Relaxed structures: SnSe2 on PtTe2

In the stack, the two sheets are strained by up to about 3% to share a cell.

The stack (Pt12Se26Sn13Te24), relaxed in r2SCAN+rVV10:
75
Lattice="13.7457 0 0 -6.8729 11.9041 0 0 0 23.5124" pbc="T T F"
Te 2.291 0.001 7.003
Te -1.147 1.986 7.002
Te 5.728 1.984 7.004
Te 2.289 3.969 7
Te 9.164 3.969 7.004
Te -1.145 5.954 6.999
Te 5.726 5.95 7.002
Te -4.58 7.936 7.002
Te 2.29 7.934 6.999
Te -1.142 9.92 7
Te 5.726 9.918 7.002
Te 2.291 11.903 7.002
Pt -0.002 0.001 8.401
Pt 6.875 0.001 8.408
Pt 3.437 1.986 8.405
Pt 10.307 1.985 8.408
Pt -0.003 3.971 8.405
Pt 6.873 3.967 8.41
Pt -3.436 5.952 8.407
Pt 3.435 5.95 8.406
Pt 0.002 7.936 8.406
Pt 6.873 7.933 8.404
Pt -3.433 9.921 8.402
Pt 3.435 9.918 8.405
Te 4.583 0.006 9.803
Te 1.138 1.99 9.798
Te 8.017 1.983 9.815
Te -2.292 3.969 9.812
Te 4.579 3.972 9.812
Te 1.144 5.954 9.814
Te 8.024 5.951 9.809
Te -2.283 7.939 9.808
Te 4.582 7.929 9.806
Te -5.723 9.919 9.79
Te 1.146 9.916 9.813
Te 4.577 11.896 9.8
Se 5.6 2.607 13.341
Se 9.298 3.529 13.341
Se -0.739 4.443 13.342
Se 2.958 5.36 13.341
Se 6.648 6.278 13.344
Se -3.399 7.183 13.346
Se 0.306 8.104 13.339
Se 4.006 9.035 13.347
Se -2.336 10.841 13.349
Se 1.367 11.772 13.341
Se 11.947 0.792 13.351
Se 1.909 1.689 13.352
Se 7.704 9.938 13.36
Sn 0.309 0.171 14.945
Sn 4.01 1.087 14.939
Sn 7.712 2.001 14.931
Sn 11.413 2.918 14.935
Sn 1.366 3.835 14.937
Sn 5.067 4.749 14.933
Sn 8.77 5.665 14.934
Sn -1.274 6.581 14.935
Sn 2.423 7.495 14.935
Sn 6.125 8.41 14.941
Sn -3.917 9.327 14.942
Sn -0.218 10.241 14.935
Sn 3.481 11.156 14.938
Se 6.125 0.474 16.515
Se 9.826 1.389 16.515
Se -0.215 2.309 16.519
Se 3.482 3.225 16.516
Se 7.182 4.139 16.513
Se -2.859 5.052 16.515
Se 0.839 5.97 16.517
Se 4.537 6.887 16.517
Se 8.241 7.8 16.519
Se -1.804 8.715 16.518
Se 1.894 9.629 16.517
Se 5.595 10.548 16.521
Se -4.448 11.463 16.521
